Relaxed structures from a DFT study of one CO2 molecule in amorphous SiO2 with one OH group to six Si (modelled as Si36O75H6)

They can include metastable forms, forms that only their symmetry keeps from distorting, and reference structures, such as a clean host or a free molecule. Many lattices were held, and may come from another functional. Learned potentials proposed many of the starting structures, and made any amorphous part.

A cell of the film with one added CO2 (1 C, 6 H, 77 O and 36 Si atoms), relaxed in r2SCAN+rVV10:
120
Lattice="12.1212 -0.1404 -0.359 -0.1419 11.7578 -0.3131 -0.3611 -0.3112 11.8695" pbc="T T T"
O 7.981 0.917 -0.164
O 9.289 9.598 -0.232
O 0.418 0.044 0.003
Si 1.927 0.586 0.193
Si 7.607 4.348 0.193
O 10.522 1.429 0.281
O 8.803 3.344 0.593
O 7.922 5.884 0.556
Si 2.213 3.633 0.741
Si 9.016 1.745 0.759
O 1.767 2.09 0.75
O 6.275 3.787 0.897
O 2.524 11.335 0.919
O 3.471 7.688 1.162
O 3.713 3.634 1.315
Si 9.753 9.276 1.281
O 11.368 9.274 1.342
O 1.267 4.605 1.623
O 9.344 7.777 1.722
Si 8.018 6.865 1.845
Si 5.093 4.187 1.901
O 6.809 7.958 1.891
O 5.035 5.785 2.02
O 8.87 1.269 2.29
O 0.432 7.074 2.27
O 9.115 10.39 2.257
Si 2.098 10.943 2.446
Si 3.964 6.905 2.483
Si 0.219 8.615 2.714
O 1.631 9.406 2.654
Si 1.204 5.744 2.777
O 5.753 10.223 2.801
O 1.012 0.168 3.121
O 8.054 5.865 3.116
O 2.712 6.182 3.2
Si 6.12 8.693 3.156
Si 9.279 0.075 3.315
O 5.414 3.535 3.325
O 3.337 11.158 3.435
O 4.734 7.905 3.496
O 5.602 0.955 3.797
O 11.664 8.524 3.828
Si 4.905 11.207 3.773
O 10.774 0.31 3.889
O 0.414 5.149 4.044
H 8.015 6.152 4.035
O 0.34 2.522 4.067
Si 0.186 0.93 4.264
O 3.308 2.315 4.25
Si 4.93 2.356 4.287
H 7.453 0.64 4.421
O 7.135 8.667 4.409
O 8.239 0.084 4.552
H 2.85 1.877 4.98
Si 0.228 3.856 4.974
O 10.86 3.683 5.271
Si 11.136 8.713 5.332
O 5.025 10.809 5.333
O 9.557 9.117 5.375
O 0.856 0.56 5.699
Si 8.035 8.689 5.734
O 5.498 2.64 5.762
H 5.879 10.688 5.774
O 1.345 3.905 6.147
O 2.108 6.918 6.188
O 11.317 7.334 6.151
O 8.009 7.156 6.275
O -0.091 9.992 6.404
Si 0.395 11.487 6.737
Si 10.382 4.012 6.777
O 8.933 4.734 6.787
O 4.757 5.024 6.79
O 7.344 9.69 6.829
Si 4.876 3.421 7.021
C 2.813 7.199 7.075
H 5.42 5.571 7.245
O 3.387 2.805 7.308
O 11.505 5.022 7.401
O 11.47 0.309 7.527
Si 8.461 6.148 7.459
Si 1.941 3.5 7.589
Si 11.285 6.61 7.594
O 10.375 2.692 7.703
O 1.895 -0.228 7.93
O 3.508 7.504 7.965
O 5.896 3.117 8.232
O 9.778 6.754 8.207
Si 11.557 1.745 8.272
O 0.897 2.505 8.32
O 7.175 5.959 8.412
Si 7.204 9.799 8.453
O 2.249 4.717 8.63
O 0.291 7.332 8.933
O 3.62 10.309 8.941
O 7.059 11.353 8.942
O 5.887 9.022 9.003
O 8.522 9.076 9.058
Si 2.148 10.932 9.062
H 7.206 5.342 9.165
O 1.016 9.819 9.362
Si 5.66 3.096 9.817
O 11.368 1.541 9.858
Si 4.707 9.643 9.936
O 9.857 11.066 9.896
Si 0.378 8.514 10.041
Si 2.869 4.649 10.13
O 10.982 8.663 10.138
O 4.269 3.832 10.158
Si 9.602 9.495 10.183
O 5.661 1.56 10.301
O 6.917 3.938 10.459
O 2.289 0.248 10.604
Si 6.511 0.222 10.609
O 3.133 6.126 10.695
O 5.374 10.822 10.849
Si 10.921 0.413 10.925
O 3.987 8.576 10.887
O 1.826 3.873 11.09
O 1.366 8.033 11.224
Si 2.898 7.529 11.448

A cell of the film with one added CO2 (1 C, 6 H, 77 O and 36 Si atoms), relaxed in r2SCAN+rVV10:
120
Lattice="12.1212 -0.1404 -0.359 -0.1419 11.7578 -0.3131 -0.3611 -0.3112 11.8695" pbc="T T T"
O 7.952 0.927 -0.185
O 9.277 9.627 -0.213
O 0.409 0.052 0.001
Si 1.922 0.588 0.185
Si 7.596 4.327 0.216
O 10.502 1.421 0.266
O 8.793 3.328 0.623
O 7.937 5.863 0.564
O 1.765 2.092 0.743
Si 8.997 1.726 0.753
Si 2.21 3.635 0.761
O 2.523 11.34 0.91
O 6.279 3.772 0.952
O 3.443 7.665 1.17
O 3.712 3.63 1.327
Si 9.761 9.269 1.285
O 11.376 9.275 1.324
O 1.272 4.591 1.666
O 9.365 7.757 1.697
Si 8.036 6.853 1.848
Si 5.084 4.185 1.933
O 6.83 7.946 1.896
O 5.031 5.785 2.033
O 8.852 1.222 2.274
O 0.454 7.083 2.274
O 9.128 10.353 2.297
Si 2.111 10.956 2.442
Si 3.964 6.908 2.496
Si 0.227 8.624 2.702
O 1.631 9.424 2.655
Si 1.212 5.753 2.795
O 5.792 10.226 2.795
O 1.04 0.197 3.126
O 8.084 5.86 3.124
O 2.717 6.191 3.234
Si 6.141 8.693 3.155
Si 9.287 0.057 3.319
O 5.376 3.55 3.369
O 3.367 11.15 3.412
O 4.744 7.922 3.485
O 5.617 0.962 3.785
O 11.653 8.53 3.808
Si 4.932 11.209 3.758
O 10.788 0.317 3.867
H 7.997 6.145 4.041
O 0.332 2.543 4.084
O 0.411 5.177 4.064
Si 0.196 0.947 4.265
O 3.304 2.272 4.29
Si 4.926 2.341 4.311
O 7.153 8.655 4.41
H 7.491 0.653 4.459
O 8.264 0.076 4.571
H 2.864 1.827 5.028
Si 0.22 3.88 4.988
O 10.851 3.728 5.279
Si 11.16 8.688 5.326
O 5.049 10.817 5.32
O 9.573 9.041 5.418
O 0.857 0.57 5.702
Si 8.033 8.656 5.749
O 5.498 2.605 5.789
H 5.903 10.698 5.761
O 11.432 7.301 6.116
O 1.336 3.937 6.161
O 7.954 7.128 6.297
O -0.087 9.988 6.381
O 4.722 5.014 6.715
Si 0.4 11.478 6.73
Si 10.376 4.013 6.796
O 8.93 4.734 6.822
O 7.351 9.676 6.833
Si 4.861 3.428 7.016
H 5.35 5.609 7.149
O 3.375 2.806 7.312
O 11.474 0.284 7.532
O 11.494 5.014 7.452
Si 8.467 6.152 7.486
Si 1.932 3.505 7.595
Si 11.322 6.617 7.577
O 1.76 11.518 7.608
O 10.373 2.659 7.667
O 9.805 6.819 8.146
O 5.871 3.174 8.246
Si 11.552 1.728 8.259
O 0.891 2.494 8.311
O 7.231 5.972 8.498
Si 7.184 9.788 8.453
O 2.225 4.709 8.647
O 0.296 7.341 8.947
O 7.036 11.347 8.929
O 5.854 9.016 8.986
O 3.554 10.218 8.958
O 8.486 9.066 9.089
Si 2.112 10.914 9.061
H 7.268 5.309 9.212
O 0.93 9.855 9.359
O 11.358 1.542 9.849
Si 5.623 3.104 9.827
Si 4.689 9.627 9.945
O 9.85 11.061 9.882
O 9.684 4.405 10.094
Si 2.839 4.657 10.143
Si 0.352 8.525 10.051
O 4.233 3.831 10.19
O 10.952 8.648 10.156
Si 9.583 9.497 10.194
O 5.622 1.555 10.27
O 6.874 3.92 10.495
O 2.285 0.239 10.595
Si 6.483 0.227 10.588
C 10.519 5.057 10.593
O 3.102 6.149 10.671
O 5.343 10.83 10.83
Si 10.911 0.41 10.914
O 4.021 8.55 10.923
O 1.798 3.899 11.12
O 11.35 5.711 11.084
O 1.379 8.095 11.223
Si 2.887 7.536 11.458

A cell of the film with one added CO2 (1 C, 6 H, 77 O and 36 Si atoms), relaxed in r2SCAN+rVV10:
120
Lattice="12.1212 -0.1404 -0.359 -0.1419 11.7578 -0.3131 -0.3611 -0.3112 11.8695" pbc="T T T"
O 9.271 9.655 -0.211
O 7.907 0.831 -0.108
O 0.387 0.046 -0.008
Si 1.904 0.571 0.183
O 10.46 1.387 0.239
Si 7.569 4.32 0.236
O 8.753 3.284 0.583
O 7.925 5.846 0.599
Si 2.195 3.622 0.742
Si 8.967 1.689 0.763
O 1.764 2.074 0.752
O 2.501 11.311 0.898
O 6.265 3.761 0.991
O 3.412 7.709 1.17
O 3.699 3.647 1.304
Si 9.755 9.272 1.28
O 11.372 9.278 1.315
O 1.265 4.601 1.635
O 9.359 7.76 1.683
Si 5.053 4.223 1.93
Si 8.028 6.863 1.859
O 6.831 7.968 1.89
O 5.016 5.828 1.966
O 0.446 7.08 2.24
O 8.871 1.226 2.304
O 9.128 10.353 2.297
Si 2.118 10.939 2.442
Si 3.958 6.941 2.476
Si 0.216 8.616 2.692
O 1.621 9.413 2.671
Si 1.218 5.759 2.768
O 5.813 10.263 2.759
O 1.046 0.183 3.126
Si 6.136 8.73 3.138
O 8.072 5.901 3.158
O 2.721 6.203 3.21
Si 9.299 0.043 3.332
O 5.292 3.668 3.408
O 3.385 11.127 3.394
O 4.738 7.956 3.463
O 5.527 1.055 3.612
Si 4.964 11.295 3.682
O 11.629 8.501 3.792
O 10.798 0.343 3.879
O 0.345 2.553 4.041
O 0.439 5.187 4.052
H 7.943 6.203 4.065
Si 0.212 0.96 4.249
O 3.268 2.322 4.329
Si 4.893 2.386 4.28
O 7.131 8.675 4.408
O 8.272 -0.069 4.574
Si 0.239 3.88 4.956
H 2.862 1.839 5.062
O 10.858 3.735 5.228
H 8.27 0.604 5.268
Si 11.146 8.701 5.308
O 5.119 10.983 5.263
O 9.558 9.041 5.412
O 0.872 0.613 5.697
Si 8.019 8.653 5.738
H 5.999 10.934 5.661
O 5.508 2.585 5.761
O 11.438 7.344 6.135
O 1.328 3.912 6.155
O 7.956 7.105 6.252
O -0.103 10.025 6.323
Si 10.42 4.035 6.748
Si 0.401 11.497 6.705
O 8.944 4.7 6.816
O 4.801 4.992 6.758
O 7.354 9.649 6.853
O 7.991 1.28 7.018
Si 4.893 3.397 7.008
H 5.442 5.56 7.212
O 3.396 2.806 7.295
O 11.521 5.041 7.393
Si 8.462 6.133 7.447
O 11.48 0.306 7.515
O 10.47 2.692 7.633
Si 1.959 3.503 7.581
Si 11.313 6.629 7.577
O 1.75 11.508 7.597
C 8.186 1.629 8.114
O 9.785 6.798 8.127
Si 11.614 1.737 8.263
O 0.958 2.475 8.33
O 5.877 3.088 8.258
O 7.206 5.946 8.437
Si 7.151 9.739 8.467
O 2.234 4.717 8.626
O 3.532 10.204 8.936
O 0.276 7.322 8.972
O 5.818 8.969 8.986
O 6.984 11.291 8.968
O 8.456 9.032 9.111
Si 2.093 10.903 9.051
O 8.379 1.977 9.211
H 7.23 5.337 9.197
O 0.91 9.843 9.35
O 11.369 1.534 9.84
Si 5.612 3.083 9.848
O 9.845 11.049 9.833
Si 4.65 9.598 9.931
Si 2.818 4.634 10.134
Si 0.328 8.523 10.055
O 4.212 3.807 10.166
O 10.928 8.636 10.159
Si 9.564 9.493 10.19
O 5.625 1.542 10.329
O 6.824 3.962 10.514
O 2.265 0.223 10.59
Si 6.448 0.185 10.641
O 3.06 6.113 10.707
O 5.285 10.792 10.84
Si 10.891 0.4 10.891
O 3.973 8.514 10.886
O 1.774 3.853 11.088
O 1.337 8.077 11.232
Si 2.847 7.52 11.458

A cell of the film with one added CO2 (1 C, 6 H, 77 O and 36 Si atoms), relaxed in r2SCAN+rVV10:
120
Lattice="12.1212 -0.1404 -0.359 -0.1419 11.7578 -0.3131 -0.3611 -0.3112 11.8695" pbc="T T T"
O 9.31 9.577 -0.268
O 8.026 0.805 -0.119
Si 1.948 0.583 0.154
Si 7.622 4.317 0.155
O 10.544 1.418 0.261
O 7.948 5.858 0.498
O 8.788 3.291 0.585
O 1.802 2.081 0.738
Si 2.23 3.628 0.728
Si 9.04 1.699 0.766
O 6.27 3.801 0.848
O 2.542 11.314 0.862
O 3.462 7.589 1.069
Si 9.788 9.243 1.238
O 3.723 3.659 1.319
O 11.404 9.265 1.297
O 1.29 4.607 1.608
O 9.395 7.729 1.647
Si 8.054 6.845 1.797
O 6.862 7.963 1.848
Si 5.116 4.185 1.885
O 5.088 5.785 2.044
O 9.144 10.343 2.231
O 8.921 1.24 2.304
O 0.469 7.074 2.254
Si 3.989 6.91 2.424
Si 2.154 10.935 2.402
O 1.673 9.401 2.622
Si 0.255 8.62 2.68
Si 1.241 5.747 2.76
O 5.866 10.285 2.778
O 1.08 0.164 3.1
O 8.146 5.935 3.127
Si 6.172 8.734 3.092
O 2.751 6.199 3.192
Si 9.328 0.023 3.303
O 5.486 3.496 3.275
O 4.728 8.011 3.35
O 3.42 11.162 3.348
H 7.415 5.827 3.75
O 11.686 8.536 3.787
Si 4.966 11.212 3.768
O 10.834 0.246 3.85
O 5.672 0.972 3.902
O 0.361 2.501 4.03
O 0.461 5.142 4.029
Si 0.232 0.906 4.238
O 3.365 2.326 4.249
Si 4.985 2.39 4.311
O 7.114 8.642 4.402
H 7.532 0.592 4.462
O 8.313 0.024 4.56
Si 0.248 3.835 4.936
O 5.747 5.911 4.914
H 2.899 1.979 5.023
O 10.878 3.666 5.223
Si 11.149 8.688 5.293
O 9.563 9.057 5.349
O 5.024 10.742 5.309
C 5.265 6.72 5.616
O 0.879 0.548 5.686
Si 8.032 8.683 5.721
O 5.529 2.797 5.766
H 5.856 10.58 5.78
O 1.371 3.876 6.106
O 11.379 7.299 6.09
O 4.808 7.547 6.295
O 7.949 7.197 6.366
O -0.097 9.974 6.375
Si 10.388 4.001 6.723
O 8.951 4.746 6.729
Si 0.393 11.466 6.713
O 7.362 9.736 6.793
Si 4.894 3.308 7.147
O 3.374 2.716 7.271
O 4.819 4.917 7.323
O 11.521 4.995 7.356
O 11.449 0.275 7.491
Si 8.484 6.136 7.453
Si 11.319 6.586 7.541
O 10.357 2.675 7.643
Si 1.937 3.438 7.551
O 1.747 11.503 7.599
H 5.591 5.351 7.738
Si 11.526 1.718 8.223
O 9.817 6.746 8.163
O 0.872 2.454 8.258
O 5.881 2.74 8.292
Si 7.205 9.795 8.419
O 7.246 5.854 8.46
O 2.236 4.633 8.602
O 0.312 7.318 8.881
O 5.889 8.99 8.941
O 3.642 10.3 8.923
O 8.523 9.067 9.023
Si 2.164 10.917 9.04
O 7.041 11.332 8.966
H 7.326 5.208 9.189
O 1.046 9.802 9.369
O 11.339 1.538 9.813
Si 5.657 2.951 9.87
Si 4.72 9.594 9.9
O 9.865 11.053 9.869
Si 0.386 8.484 9.999
O 4.275 3.739 10.13
Si 2.888 4.583 10.079
O 10.99 8.646 10.089
Si 9.612 9.48 10.144
O 6.928 3.85 10.423
O 5.641 1.474 10.504
O 2.309 0.255 10.565
O 3.171 6.078 10.583
Si 6.525 0.134 10.679
O 3.975 8.507 10.804
Si 10.926 0.407 10.891
O 5.405 10.704 10.881
O 1.843 3.857 11.076
O 1.36 7.959 11.177
Si 2.893 7.457 11.362
O 0.075 -0.258 11.826

A cell of the film with one added CO2 (1 C, 6 H, 77 O and 36 Si atoms), relaxed in r2SCAN+rVV10:
120
Lattice="12.1212 -0.1404 -0.359 -0.1419 11.7578 -0.3131 -0.3611 -0.3112 11.8695" pbc="T T T"
O 9.4 10.159 -0.225
O 7.751 1.041 -0.097
O 0.311 0.094 0.012
O 10.358 1.452 0.091
Si 1.83 0.608 0.206
Si 7.511 4.294 0.274
O 7.814 5.827 0.629
O 8.741 3.353 0.716
Si 2.094 3.665 0.69
Si 8.928 1.74 0.754
O 1.662 2.12 0.752
O 2.428 11.343 0.917
O 6.196 3.728 1.005
O 9.241 7.935 1.116
O 3.602 3.668 1.235
O 3.453 7.692 1.217
Si 9.742 9.46 1.183
O 11.339 9.365 1.381
O 1.177 4.655 1.588
Si 8.17 6.93 1.754
Si 4.953 4.142 1.926
O 4.95 5.734 2.107
O 6.873 7.801 2.136
O 8.919 1.19 2.261
O 0.334 7.118 2.25
O 9.07 10.329 2.365
Si 3.908 6.892 2.543
Si 2.063 10.948 2.459
Si 1.109 5.784 2.749
Si 0.143 8.653 2.746
O 1.561 9.426 2.719
O 5.793 10.122 2.88
H 9.637 5.813 3.067
O 8.769 6.237 3.1
O 1.026 0.227 3.153
O 2.605 6.21 3.223
O 5.141 3.437 3.347
Si 6.125 8.597 3.318
Si 9.277 0.052 3.358
O 3.359 11.083 3.378
O 4.695 7.853 3.576
O 5.584 0.894 3.825
O 11.555 8.487 3.847
Si 4.908 11.131 3.788
O 10.783 0.277 3.917
O 0.274 5.188 3.993
O 0.238 2.57 4.101
O 8.041 3.555 4.19
Si 0.173 0.969 4.287
O 3.215 2.082 4.42
Si 4.824 2.235 4.35
H 7.464 0.685 4.464
C 7.39 4.459 4.538
O 8.246 0.126 4.595
O 7.053 8.633 4.617
O 6.719 5.356 4.876
Si 0.16 3.923 4.984
H 2.815 1.597 5.158
O 10.813 3.804 5.325
Si 11.109 8.714 5.382
O 4.966 10.78 5.364
O 9.521 9.035 5.509
O 0.878 0.625 5.712
O 5.461 2.605 5.789
H 5.808 10.656 5.829
Si 7.985 8.698 5.911
O 1.329 4.033 6.1
H 5.15 5.529 6.152
O 11.457 7.379 6.227
O -0.142 10.066 6.35
O 4.467 4.993 6.574
O 7.867 7.275 6.648
Si 0.349 11.544 6.731
Si 10.347 4.107 6.844
O 8.919 4.863 6.909
O 7.336 9.826 6.913
Si 4.772 3.46 6.977
O 3.315 2.814 7.333
O 11.407 0.39 7.47
Si 1.896 3.586 7.548
O 11.51 5.063 7.479
O 10.3 2.756 7.721
Si 8.476 6.235 7.709
Si 11.348 6.658 7.675
O 1.823 -0.19 7.962
Si 11.514 1.816 8.228
O 0.827 2.588 8.222
O 5.788 3.318 8.226
O 9.861 6.871 8.284
Si 7.142 9.868 8.529
O 2.209 4.778 8.609
O 7.368 5.986 8.829
O 5.807 9.09 9.035
O 3.475 10.238 8.971
O 6.998 11.416 9.03
O 0.322 7.343 9.071
Si 2.042 10.948 9.09
O 8.429 9.119 9.179
H 7.36 5.224 9.431
O 0.867 9.884 9.393
O 9.946 11.14 9.606
O 11.422 1.624 9.824
Si 5.547 3.167 9.806
Si 4.612 9.671 9.97
Si 2.768 4.708 10.125
Si 0.318 8.568 10.13
Si 9.607 9.65 10.14
O 5.494 1.602 10.199
O 4.188 3.927 10.215
O 10.908 8.695 10.212
O 6.838 3.867 10.542
O 2.216 0.266 10.628
Si 6.354 0.302 10.626
O 2.968 6.186 10.719
Si 10.879 0.471 10.81
O 3.966 8.574 10.943
O 5.213 10.901 10.856
O 1.703 3.896 11.038
O 1.329 8.177 11.333
Si 2.834 7.578 11.513

A cell of the film (6 H, 75 O and 36 Si atoms), relaxed in r2SCAN+rVV10:
117
Lattice="12.1212 -0.1404 -0.359 -0.1419 11.7578 -0.3131 -0.3611 -0.3112 11.8695" pbc="T T T"
O 7.941 0.925 -0.159
O 9.29 9.68 -0.202
O 0.406 0.05 0.015
Si 1.922 0.577 0.194
Si 7.599 4.334 0.198
O 10.495 1.426 0.252
O 8.784 3.332 0.634
O 7.896 5.866 0.584
O 1.776 2.087 0.741
Si 8.998 1.728 0.76
Si 2.213 3.631 0.757
O 6.25 3.78 0.879
O 2.518 11.331 0.924
O 3.47 7.641 1.169
Si 9.765 9.289 1.291
O 3.701 3.626 1.371
O 11.38 9.289 1.35
O 1.261 4.599 1.635
O 9.364 7.769 1.659
Si 5.093 4.174 1.913
Si 8.046 6.87 1.856
O 6.82 7.941 1.917
O 5.058 5.77 2.075
O 8.868 1.234 2.286
O 0.453 7.083 2.255
O 9.128 10.361 2.314
Si 3.97 6.894 2.507
Si 2.105 10.952 2.457
Si 0.227 8.618 2.718
O 1.636 9.416 2.676
Si 1.202 5.748 2.779
O 5.756 10.215 2.787
O 1.026 0.187 3.131
O 8.242 6.037 3.23
O 2.712 6.173 3.221
Si 6.13 8.692 3.174
Si 9.289 0.065 3.335
O 5.491 3.534 3.33
O 3.352 11.172 3.433
O 4.737 7.907 3.502
H 7.549 5.501 3.631
O 5.624 0.953 3.771
O 11.66 8.495 3.825
Si 4.923 11.207 3.761
O 10.787 0.324 3.891
O 0.398 5.171 4.048
O 0.345 2.543 4.072
O 3.346 2.347 4.219
Si 0.196 0.949 4.271
Si 4.967 2.351 4.28
H 7.469 0.641 4.448
O 7.117 8.707 4.44
O 8.261 0.095 4.58
H 2.869 1.947 4.96
Si 0.22 3.877 4.981
O 10.857 3.692 5.285
Si 11.151 8.686 5.338
O 5.056 10.831 5.324
O 9.562 9.023 5.414
O 0.867 0.59 5.707
O 5.517 2.615 5.765
Si 8.02 8.656 5.759
H 5.911 10.675 5.753
O 1.351 3.943 6.141
O 11.449 7.333 6.171
O 7.909 7.157 6.354
O -0.111 10.016 6.362
O 4.762 5.014 6.714
Si 0.386 11.495 6.729
Si 10.375 4.019 6.792
O 8.928 4.741 6.81
O 7.364 9.703 6.842
Si 4.879 3.425 7.003
H 5.387 5.6 7.166
O 3.388 2.81 7.286
O 11.503 5.016 7.424
O 11.46 0.315 7.519
Si 8.455 6.154 7.491
Si 1.944 3.51 7.578
Si 11.314 6.609 7.612
O 1.737 11.516 7.621
O 10.365 2.693 7.71
O 5.889 3.146 8.228
O 9.794 6.797 8.166
Si 11.556 1.749 8.263
O 0.894 2.508 8.293
O 7.225 5.943 8.508
Si 7.193 9.798 8.46
O 2.252 4.706 8.635
O 3.554 10.218 8.946
O 7.045 11.354 8.948
O 0.282 7.297 9.011
O 5.86 9.027 8.994
O 8.49 9.07 9.102
Si 2.106 10.899 9.063
H 7.272 5.285 9.225
O 0.938 9.824 9.362
Si 5.657 3.11 9.812
O 11.386 1.543 9.853
Si 4.686 9.636 9.942
O 9.869 11.067 9.861
Si 2.869 4.663 10.129
Si 0.351 8.511 10.078
O 4.284 3.87 10.173
O 10.954 8.649 10.185
Si 9.59 9.509 10.199
O 5.637 1.57 10.281
O 6.936 3.915 10.464
O 2.282 0.217 10.604
Si 6.483 0.231 10.6
O 3.104 6.159 10.657
O 5.327 10.843 10.83
Si 10.918 0.414 10.91
O 4.011 8.564 10.923
O 1.851 3.886 11.113
O 1.374 8.085 11.258
Si 2.892 7.537 11.462

A cell of the film with one added CO2 (1 C, 6 H, 77 O and 36 Si atoms), relaxed in r2SCAN+rVV10:
120
Lattice="11.6697 0.0801 -0.1627 0.0801 11.7104 -0.3259 -0.1618 -0.3244 12.2447" pbc="T T T"
O 9.517 11.691 -0.388
O 7.974 6.948 -0.281
O 1.952 2.792 -0.015
Si 1.932 4.388 0.195
O 1.648 8.568 0.214
Si 1.7 1.231 0.264
O 0.129 0.964 0.353
Si 5.362 2.551 0.489
O 9.629 2.55 0.48
O 6.962 2.645 0.672
O 4.878 1.019 0.762
Si 10.301 1.075 0.768
Si 8.271 7.095 1.297
O 2.411 0.738 1.633
O 4.627 3.494 1.563
O 9.693 6.349 1.609
O 2.231 4.693 1.754
Si 1.31 8.612 1.804
O 8.421 8.601 1.923
O 4.317 10.591 1.876
Si 3.97 0.448 1.996
O 7.014 6.387 2.058
O 0.364 9.893 2.082
O 0.546 7.219 2.16
O 10.32 0.826 2.36
Si 3.675 4.463 2.44
O 4.42 5.869 2.545
Si 10.867 6.742 2.682
O 5.292 8.305 2.692
O 2.67 8.705 2.697
Si 5.696 6.757 2.925
Si 4.124 9.383 2.94
H 0.467 10.456 2.863
O 4.309 1.223 3.354
O 11.198 5.399 3.499
Si 8.954 8.824 3.456
O 10.265 7.897 3.649
O 3.396 3.726 3.841
O 9.264 10.348 3.847
Si 10.732 1.279 3.851
O 11.099 2.85 3.881
O 0.406 0.362 4.466
Si 3.841 2.3 4.451
Si 10.723 4.275 4.533
O 6.03 6.459 4.482
O 7.847 8.322 4.506
O 4.25 9.948 4.46
O 7.062 -0.014 4.929
O 9.542 1.028 4.917
O 9.127 4.341 4.883
Si 8.695 11.437 4.917
O 3.323 6.931 5.202
C 2.17 7.13 5.194
O 1.023 7.336 5.19
O 2.587 1.713 5.269
O 5.142 2.541 5.351
Si 7.016 7.32 5.431
H 6.368 0.116 5.588
Si 1.462 0.64 5.683
O 2.249 10.952 5.777
O 11.501 4.491 5.944
Si 3.788 10.435 5.928
O 7.947 6.285 6.234
Si 8.345 4.728 6.258
O 7.089 3.779 6.538
O 6.224 8.229 6.471
O 8.911 10.986 6.469
Si 5.556 3.326 6.687
O 4.627 -0.017 6.772
O 0.662 1.285 6.911
O 4.578 4.608 6.854
O 3.939 9.264 7.036
O 9.371 4.582 7.512
Si 10.994 4.619 7.48
Si 5.16 8.369 7.658
O 11.1 10.295 7.754
Si 9.793 11.252 7.798
O 5.405 2.254 7.896
O 2.366 5.758 7.896
O 1.105 8.144 7.948
O 10.145 1.109 8.136
Si 3.959 5.487 8.061
Si 4.776 0.801 8.196
O 11.483 5.979 8.169
O 4.636 6.938 8.163
Si -0.058 1.694 8.29
O 11.539 3.364 8.32
Si 1.215 6.657 8.596
Si 0.661 9.513 8.695
O 1.927 10.517 8.694
O 3.331 0.947 8.917
O 5.917 9.079 8.886
H 8.177 5.562 9.019
O 5.743 -0.016 9.18
O 9.003 10.967 9.17
O 4.22 4.569 9.352
O 0.79 1.159 9.546
O 7.34 5.725 9.479
Si 2.11 0.24 9.696
Si 5.802 10.381 9.825
O 1.461 6.864 10.186
O 0.271 9.19 10.239
O 4.42 10.171 10.618
O 7.971 1.397 10.753
O 7.06 10.605 10.819
Si 8.298 -0.206 10.885
Si 4.403 4.324 10.918
Si 7.23 5.408 11.057
Si 0.599 7.877 11.15
H 4.104 10.841 11.237
O 2.274 0.109 11.303
O 4.762 2.757 11.254
O 8.078 4.04 11.38
O 5.658 5.212 11.439
O 10.843 7.317 11.402
O 2.997 4.72 11.615
H 10.911 6.42 11.766
Si 8.074 2.525 11.926
H 11.247 4.105 11.908
O 0.317 4.647 12.003

A cell of the film with one added CO2 (1 C, 6 H, 77 O and 36 Si atoms), relaxed in r2SCAN+rVV10:
120
Lattice="11.6697 0.0801 -0.1627 0.0801 11.7104 -0.3259 -0.1618 -0.3244 12.2447" pbc="T T T"
O 9.501 11.702 -0.364
O 7.96 6.935 -0.205
O 1.958 2.775 -0.062
Si 1.919 4.365 0.175
O 1.669 8.557 0.177
Si 1.673 1.228 0.266
O 0.099 1.002 0.376
Si 5.337 2.557 0.469
O 9.596 2.568 0.49
O 4.837 1.027 0.734
O 6.936 2.635 0.659
Si 10.271 1.097 0.789
Si 8.269 7.069 1.369
O 4.614 3.503 1.547
O 2.38 0.773 1.65
O 2.213 4.656 1.738
O 9.683 6.31 1.679
Si 1.312 8.595 1.763
O 4.284 10.614 1.845
Si 3.941 0.471 1.984
O 8.447 8.582 1.962
O 0.349 9.872 2.017
O 0.567 7.187 2.106
O 7.008 6.38 2.151
O 10.282 0.83 2.379
Si 3.661 4.466 2.429
O 4.383 5.887 2.518
O 5.274 8.336 2.601
Si 10.909 6.733 2.681
O 2.655 8.717 2.67
H 0.421 10.41 2.818
Si 5.641 6.795 2.917
Si 4.102 9.4 2.9
O 4.319 1.238 3.334
O 11.257 5.427 3.549
Si 9.004 8.784 3.489
O 10.377 7.94 3.625
O 3.424 3.739 3.843
Si 10.702 1.287 3.867
O 11.047 2.862 3.88
O 9.247 10.307 3.915
Si 3.85 2.303 4.444
O 4.251 9.943 4.427
O 0.384 0.38 4.471
O 5.834 6.596 4.517
O 7.926 8.149 4.495
Si 10.731 4.294 4.551
O 9.521 1.01 4.939
O 9.136 4.416 4.896
O 7.046 -0.054 4.962
Si 8.68 11.419 4.955
O 2.587 1.71 5.243
O 5.153 2.505 5.35
Si 6.954 7.309 5.438
H 6.349 0.109 5.61
Si 1.461 0.643 5.671
O 2.242 10.946 5.749
Si 3.776 10.419 5.897
O 11.53 4.446 5.957
Si 8.332 4.69 6.29
O 7.717 6.176 6.282
O 7.159 3.628 6.549
O 10.073 7.811 6.472
O 6.326 8.346 6.482
O 8.901 10.977 6.51
Si 5.599 3.267 6.689
O 4.605 -0.036 6.773
O 4.659 4.578 6.847
O 0.688 1.289 6.916
O 3.952 9.231 6.988
O 9.405 4.635 7.5
Si 11.021 4.606 7.488
C 9.568 7.826 7.522
Si 5.197 8.391 7.629
O 11.114 10.301 7.754
Si 9.808 11.265 7.817
O 5.394 2.22 7.906
O 2.444 5.768 7.854
O 1.107 8.136 7.897
Si 4.031 5.481 8.029
O 10.158 1.118 8.126
O 4.73 6.922 8.055
Si 4.771 0.768 8.202
O 11.56 5.952 8.169
Si -0.037 1.688 8.294
O 11.546 3.353 8.344
Si 1.288 6.654 8.549
O 9.064 7.864 8.579
Si 0.683 9.499 8.67
O 1.954 10.492 8.686
O 5.886 9.059 8.916
O 3.347 0.916 8.96
O 5.767 -0.048 9.157
O 9.04 10.978 9.196
H 7.905 6.491 9.251
O 4.277 4.612 9.355
O 0.797 1.126 9.545
O 7.265 5.829 9.55
Si 2.115 0.206 9.719
Si 5.809 10.377 9.835
O 1.546 6.881 10.136
O 0.274 9.158 10.204
O 4.432 10.221 10.646
O 7.964 1.397 10.751
O 7.075 10.594 10.817
Si 8.303 -0.201 10.896
Si 4.392 4.332 10.921
Si 7.193 5.43 11.106
Si 0.639 7.849 11.107
O 4.739 2.757 11.232
O 2.224 0.059 11.326
O 10.904 7.236 11.344
H 4.216 10.876 11.322
O 8.031 4.043 11.362
O 5.632 5.19 11.516
O 2.969 4.716 11.589
H 11.01 6.329 11.679
Si 8.048 2.533 11.918
H 11.236 4.052 11.861
O 0.294 4.609 11.991
